Relaxed structures: Pnma TiSi(001) on P63/mmc CuS(0001)

1 cell of TiSi(001) on 2 of CuS(0001), with [010] along [11-20]; the film is strained by +3.5% and +0.1% in the plane and −0.8% along its normal. The learned potential PET-MAD placed the film on the substrate, for up to three pairs of terminations. DFT then relaxed up to 6 Å on each side of the interface, with the rest of the substrate held and the rest of the film rigid, and the same atoms of each slab alone.

The interface (12 Cu, 12 S, 10 Si and 10 Ti atoms), relaxed in r2SCAN+rVV10:
44
Lattice="3.755 0 0 0 6.5038 0 0 0 40.32" pbc="T T F"
Cu 3.73 2.156 7.032
Cu 1.852 5.407 7.032
S 1.853 3.238 7.23
S 3.731 6.49 7.23
S 3.732 0.001 9.417
S 1.854 3.253 9.417
Cu 1.853 1.084 10.104
Cu 3.731 4.336 10.104
S 1.877 1.084 12.412
Cu 0 2.168 12.412
S 0 4.336 12.412
Cu 1.877 5.42 12.412
Cu 1.877 1.084 14.735
Cu 0 4.336 14.735
S 0 0 15.43
S 1.877 3.252 15.43
S 1.878 3.242 17.544
S 0 6.494 17.532
Cu 0.001 2.15 18.154
Cu 1.878 5.411 18.182
S 0.006 2.092 20.411
S 1.882 5.872 20.467
Cu 0.007 4.299 21.005
Cu 1.884 2.546 21.588
Ti 0.006 0.222 22.176
Si 1.884 4.762 22.488
Si 1.884 1.493 23.576
Ti 0.006 3.352 23.551
Ti 1.884 5.674 24.842
Si 0.006 0.955 24.888
Si 0.006 4.216 25.95
Ti 1.884 2.405 26.003
Ti 0.007 0.075 27.303
Si 1.884 4.774 27.369
Si 1.884 1.521 28.418
Ti 0.006 3.324 28.48
Si 0.006 0.956 29.821
Ti 1.884 5.656 29.785
Ti 1.883 2.421 30.909
Si 0.005 4.228 30.886
Ti 0.005 0.117 32.226
Si 1.883 4.785 32.417
Ti 0.005 3.131 33.242
Si 1.882 1.463 33.332

The strained slab of Pnma TiSi(001) alone (10 Si and 10 Ti atoms), relaxed in r2SCAN+rVV10:
20
Lattice="3.755 0 0 0 6.5038 0 0 0 24" pbc="T T F"
Si 1.884 4.728 6.539
Ti 0.007 6.378 6.628
Si 1.885 1.496 7.457
Ti 0.007 3.385 7.676
Si 0.008 0.994 9.001
Ti 1.886 5.697 8.98
Ti 1.885 2.427 10.069
Si 0.008 4.227 10.064
Ti 0.008 0.091 11.42
Si 1.885 4.787 11.477
Si 1.885 1.535 12.526
Ti 0.007 3.338 12.588
Si 0.007 0.969 13.929
Ti 1.886 5.669 13.893
Ti 1.884 2.435 15.018
Si 0.007 4.241 14.994
Ti 0.007 0.131 16.334
Si 1.885 4.798 16.525
Si 1.884 1.477 17.44
Ti 0.006 3.144 17.35

The interface (12 Cu, 12 S, 10 Si and 10 Ti atoms), relaxed in r2SCAN+rVV10:
44
Lattice="3.755 0 0 0 6.5038 0 0 0 40.32" pbc="T T F"
S 1.871 1.079 6.869
Cu 3.749 2.163 6.855
S 3.749 4.331 6.869
Cu 1.872 5.415 6.855
Cu 1.881 1.081 9.145
Cu 0.003 4.333 9.145
S 1.879 3.248 9.886
S 0.002 6.5 9.886
S 0 0 11.983
S 1.877 3.252 11.983
Cu 0 2.168 12.678
Cu 1.877 5.42 12.678
Cu 1.877 1.084 15.001
S 0 2.168 15.001
Cu 0 4.336 15.001
S 1.877 5.42 15.001
Cu 3.448 2.245 17.271
Cu 1.886 5.374 17.504
S 0.004 0.068 18.006
S 1.586 3.193 18.04
S 0.107 0.728 20.031
Cu 1.51 2.497 20.227
S 2.684 4.405 20.617
Cu 0.961 5.692 21.561
Si 1.151 1.518 22.502
Ti 2.983 3.309 22.581
Ti 2.997 0.16 23.678
Si 1.09 4.784 23.697
Ti 1.083 2.453 25
Si 2.962 4.273 25.08
Si 2.965 1.013 26.097
Ti 1.084 5.72 26.154
Si 1.086 1.573 27.529
Ti 2.963 3.372 27.478
Ti 2.963 0.123 28.64
Si 1.086 4.824 28.578
Ti 1.086 2.455 29.945
Si 2.963 4.258 29.981
Si 2.962 1.026 31.046
Ti 1.085 5.724 31.069
Ti 2.963 3.42 32.386
Si 1.085 1.583 32.577
Ti 2.962 6.433 33.402
Si 1.084 4.766 33.492
